Relaxed structures from a DFT study of SiF3 adsorbed on Mo(110) precovered with 14.3 Si per nm²

They can include metastable forms and reference structures, such as a clean host or a free molecule. Learned potentials proposed many of the starting structures, and made any amorphous part.

A slab (F3Mo64Si17), relaxed in rev-vdW-DF2 with the first 32 atoms held:
84
Lattice="10.9074 0 0 -3.6358 10.2836 0 0 0 25" pbc="T T F"
Mo 0 0 6
Mo 2.727 0 6
Mo 5.454 0 6
Mo 8.181 0 6
Mo -0.909 2.571 6
Mo 1.818 2.571 6
Mo 4.545 2.571 6
Mo 7.272 2.571 6
Mo -1.818 5.142 6
Mo 0.909 5.142 6
Mo 3.636 5.142 6
Mo 6.363 5.142 6
Mo -2.727 7.713 6
Mo 0 7.713 6
Mo 2.727 7.713 6
Mo 5.454 7.713 6
Mo 0.909 1.285 8.226
Mo 3.636 1.285 8.226
Mo 6.363 1.285 8.226
Mo 9.089 1.285 8.226
Mo 0 3.856 8.226
Mo 2.727 3.856 8.226
Mo 5.454 3.856 8.226
Mo 8.181 3.856 8.226
Mo -0.909 6.427 8.226
Mo 1.818 6.427 8.226
Mo 4.545 6.427 8.226
Mo 7.272 6.427 8.226
Mo -1.818 8.998 8.226
Mo 0.909 8.998 8.226
Mo 3.636 8.998 8.226
Mo 6.363 8.998 8.226
Mo 10.898 0.02 10.434
Mo 7.274 2.565 10.442
Mo -1.792 5.147 10.434
Mo 3.645 5.142 10.446
Mo 6.361 5.134 10.415
Mo 2.728 7.724 10.448
Mo 5.442 7.716 10.413
Mo 8.179 7.7 10.438
Mo 2.726 0.001 10.467
Mo 8.164 0.008 10.468
Mo -0.908 2.571 10.463
Mo 1.823 2.567 10.475
Mo 4.544 2.569 10.48
Mo 0.918 5.134 10.461
Mo -0.001 7.696 10.451
Mo 1.808 10.282 10.469
Mo 6.335 1.291 12.634
Mo 8.149 3.885 12.564
Mo 7.298 6.435 12.616
Mo 4.619 6.453 12.636
Mo -1.823 9.004 12.646
Mo 0.89 8.963 12.638
Mo 6.361 8.993 12.565
Mo 0.917 1.274 12.672
Mo -0.009 3.831 12.729
Mo 2.721 3.86 12.656
Mo 5.44 3.88 12.715
Mo -0.924 6.416 12.708
Mo 1.85 6.43 12.656
Mo 3.628 8.992 12.746
Mo 3.623 1.295 12.809
Mo 9.111 1.27 12.769
Si 7.135 2.881 14.638
Si 5.16 0.129 14.712
Si 7.675 0.406 14.734
Si 3.769 5.14 14.663
Si 7.261 10.006 14.692
Si 1.94 2.601 14.822
Si 9.302 4.227 14.84
Si 1.219 5.08 14.773
Si 6.385 7.62 14.755
Si 2.403 0.094 14.906
Si -0.438 2.099 14.891
Si 4.567 2.806 14.909
Si 1.636 7.865 14.889
Si -0.704 8.033 14.857
Si 8.504 6.447 14.979
Si 4.033 7.535 14.959
Si 7.696 0.412 17.076
F 9.042 1.041 17.659
F 6.5 1.233 17.735
F 3.966 9.216 17.672

A slab (F3Mo64Si17), relaxed in rev-vdW-DF2 with the first 32 atoms held:
84
Lattice="10.9074 0 0 -3.6358 10.2836 0 0 0 25" pbc="T T F"
Mo 0 0 6
Mo 2.727 0 6
Mo 5.454 0 6
Mo 8.181 0 6
Mo -0.909 2.571 6
Mo 1.818 2.571 6
Mo 4.545 2.571 6
Mo 7.272 2.571 6
Mo -1.818 5.142 6
Mo 0.909 5.142 6
Mo 3.636 5.142 6
Mo 6.363 5.142 6
Mo -2.727 7.713 6
Mo 0 7.713 6
Mo 2.727 7.713 6
Mo 5.454 7.713 6
Mo 0.909 1.285 8.226
Mo 3.636 1.285 8.226
Mo 6.363 1.285 8.226
Mo 9.089 1.285 8.226
Mo 0 3.856 8.226
Mo 2.727 3.856 8.226
Mo 5.454 3.856 8.226
Mo 8.181 3.856 8.226
Mo -0.909 6.427 8.226
Mo 1.818 6.427 8.226
Mo 4.545 6.427 8.226
Mo 7.272 6.427 8.226
Mo -1.818 8.998 8.226
Mo 0.909 8.998 8.226
Mo 3.636 8.998 8.226
Mo 6.363 8.998 8.226
Mo 10.894 0.023 10.441
Mo -1.791 5.148 10.445
Mo 6.364 5.132 10.431
Mo -0.003 7.701 10.45
Mo 2.725 7.714 10.428
Mo 5.447 7.711 10.407
Mo 8.18 7.699 10.442
Mo 2.719 -0.001 10.468
Mo 5.436 0.003 10.452
Mo 8.166 0.011 10.452
Mo 1.828 2.563 10.471
Mo 4.545 2.573 10.485
Mo 7.275 2.57 10.452
Mo 9.995 2.569 10.474
Mo 0.917 5.132 10.454
Mo 3.651 5.137 10.452
Mo 6.356 1.257 12.645
Mo 8.162 3.885 12.604
Mo 1.847 6.43 12.627
Mo 7.284 6.439 12.615
Mo -1.837 9.001 12.647
Mo 0.882 8.964 12.646
Mo 3.606 8.981 12.647
Mo 6.349 9.007 12.568
Mo 0.905 1.276 12.69
Mo 0.031 3.839 12.69
Mo 2.736 3.865 12.678
Mo 5.442 3.877 12.742
Mo -0.924 6.419 12.726
Mo 4.612 6.474 12.666
Mo 3.628 1.273 12.765
Mo 9.092 1.283 12.797
Si 7.185 2.752 14.563
Si 5.237 0.156 14.712
Si 3.756 5.218 14.687
Si 6.349 7.609 14.724
Si 7.168 10.054 14.723
Si 7.77 0.099 14.773
Si 1.887 2.64 14.849
Si 4.373 2.819 14.838
Si -1.448 4.433 14.76
Si 1.182 5.147 14.766
Si 2.351 0.154 14.864
Si -0.489 2.179 14.897
Si 1.585 7.799 14.871
Si -0.724 8.12 14.893
Si 8.488 6.551 14.996
Si 4.005 7.712 14.981
Si 7.104 2.838 16.912
F 6.677 4.328 17.308
F 6.072 1.855 17.623
F 8.511 2.568 17.613

A slab (F3Mo64Si17), relaxed in rev-vdW-DF2 with the first 32 atoms held:
84
Lattice="10.9074 0 0 -3.6358 10.2836 0 0 0 25" pbc="T T F"
Mo 0 0 6
Mo 2.727 0 6
Mo 5.454 0 6
Mo 8.181 0 6
Mo -0.909 2.571 6
Mo 1.818 2.571 6
Mo 4.545 2.571 6
Mo 7.272 2.571 6
Mo -1.818 5.142 6
Mo 0.909 5.142 6
Mo 3.636 5.142 6
Mo 6.363 5.142 6
Mo -2.727 7.713 6
Mo 0 7.713 6
Mo 2.727 7.713 6
Mo 5.454 7.713 6
Mo 0.909 1.285 8.226
Mo 3.636 1.285 8.226
Mo 6.363 1.285 8.226
Mo 9.089 1.285 8.226
Mo 0 3.856 8.226
Mo 2.727 3.856 8.226
Mo 5.454 3.856 8.226
Mo 8.181 3.856 8.226
Mo -0.909 6.427 8.226
Mo 1.818 6.427 8.226
Mo 4.545 6.427 8.226
Mo 7.272 6.427 8.226
Mo -1.818 8.998 8.226
Mo 0.909 8.998 8.226
Mo 3.636 8.998 8.226
Mo 6.363 8.998 8.226
Mo 10.898 0.02 10.434
Mo 7.275 2.565 10.442
Mo -1.792 5.147 10.434
Mo 3.645 5.142 10.446
Mo 6.361 5.135 10.415
Mo 2.728 7.724 10.448
Mo 5.442 7.716 10.413
Mo 8.179 7.7 10.438
Mo 2.726 0.001 10.468
Mo 8.164 0.008 10.468
Mo -0.908 2.571 10.463
Mo 1.823 2.567 10.474
Mo 4.544 2.569 10.481
Mo 0.918 5.133 10.461
Mo -0.001 7.696 10.451
Mo 1.808 10.282 10.469
Mo 6.335 1.291 12.634
Mo 8.149 3.885 12.564
Mo 7.298 6.436 12.616
Mo 4.619 6.453 12.636
Mo -1.823 9.004 12.646
Mo 0.89 8.963 12.639
Mo 6.361 8.993 12.565
Mo 0.917 1.274 12.672
Mo -0.01 3.831 12.729
Mo 2.721 3.86 12.656
Mo 5.44 3.88 12.715
Mo -0.924 6.416 12.708
Mo 1.849 6.43 12.655
Mo 3.628 8.992 12.747
Mo 3.623 1.295 12.809
Mo 9.111 1.27 12.769
Si 7.137 2.88 14.638
Si 5.161 0.128 14.712
Si 7.676 0.404 14.734
Si 3.772 5.138 14.663
Si 7.26 10.007 14.691
Si 1.942 2.6 14.822
Si 9.302 4.229 14.84
Si 1.22 5.08 14.773
Si 6.384 7.621 14.755
Si 2.401 0.093 14.906
Si -0.437 2.102 14.891
Si 4.571 2.803 14.909
Si 1.636 7.863 14.888
Si -0.704 8.033 14.857
Si 8.503 6.449 14.979
Si 4.033 7.534 14.959
Si 7.696 0.407 17.076
F 9.055 1.007 17.661
F 6.517 1.251 17.736
F 3.937 9.212 17.67

A slab (F3Mo64Si17), relaxed in rev-vdW-DF2 with the first 32 atoms held:
84
Lattice="10.9074 0 0 -3.6358 10.2836 0 0 0 25" pbc="T T F"
Mo 0 0 6
Mo 2.727 0 6
Mo 5.454 0 6
Mo 8.181 0 6
Mo -0.909 2.571 6
Mo 1.818 2.571 6
Mo 4.545 2.571 6
Mo 7.272 2.571 6
Mo -1.818 5.142 6
Mo 0.909 5.142 6
Mo 3.636 5.142 6
Mo 6.363 5.142 6
Mo -2.727 7.713 6
Mo 0 7.713 6
Mo 2.727 7.713 6
Mo 5.454 7.713 6
Mo 0.909 1.285 8.226
Mo 3.636 1.285 8.226
Mo 6.363 1.285 8.226
Mo 9.089 1.285 8.226
Mo 0 3.856 8.226
Mo 2.727 3.856 8.226
Mo 5.454 3.856 8.226
Mo 8.181 3.856 8.226
Mo -0.909 6.427 8.226
Mo 1.818 6.427 8.226
Mo 4.545 6.427 8.226
Mo 7.272 6.427 8.226
Mo -1.818 8.998 8.226
Mo 0.909 8.998 8.226
Mo 3.636 8.998 8.226
Mo 6.363 8.998 8.226
Mo 10.898 0.02 10.434
Mo 7.275 2.565 10.441
Mo -1.792 5.147 10.434
Mo 3.645 5.142 10.446
Mo 6.361 5.135 10.415
Mo 2.728 7.724 10.448
Mo 5.442 7.717 10.413
Mo 8.179 7.7 10.438
Mo 2.726 0.001 10.467
Mo 8.165 0.008 10.468
Mo -0.908 2.571 10.463
Mo 1.823 2.567 10.475
Mo 4.544 2.569 10.48
Mo 0.918 5.134 10.461
Mo -0.001 7.696 10.451
Mo 1.808 10.282 10.469
Mo 6.335 1.291 12.634
Mo 8.149 3.885 12.564
Mo 7.298 6.435 12.616
Mo 4.619 6.453 12.636
Mo -1.823 9.004 12.646
Mo 0.89 8.963 12.638
Mo 6.361 8.993 12.565
Mo 0.917 1.274 12.672
Mo -0.009 3.831 12.729
Mo 2.721 3.861 12.656
Mo 5.44 3.88 12.715
Mo -0.924 6.415 12.708
Mo 1.849 6.43 12.656
Mo 3.628 8.992 12.746
Mo 3.623 1.295 12.809
Mo 9.111 1.27 12.769
Si 7.136 2.881 14.638
Si 5.16 0.13 14.712
Si 7.675 0.405 14.734
Si 3.77 5.139 14.663
Si 7.261 10.006 14.692
Si 1.939 2.601 14.821
Si 9.301 4.228 14.839
Si 1.22 5.08 14.773
Si 6.385 7.621 14.756
Si 2.402 0.094 14.905
Si -0.438 2.1 14.891
Si 4.569 2.805 14.909
Si 1.638 7.868 14.889
Si -0.703 8.033 14.856
Si 8.504 6.448 14.979
Si 4.034 7.535 14.959
Si 7.699 0.412 17.077
F 9.047 1.039 17.657
F 6.505 1.233 17.737
F 3.97 9.216 17.673
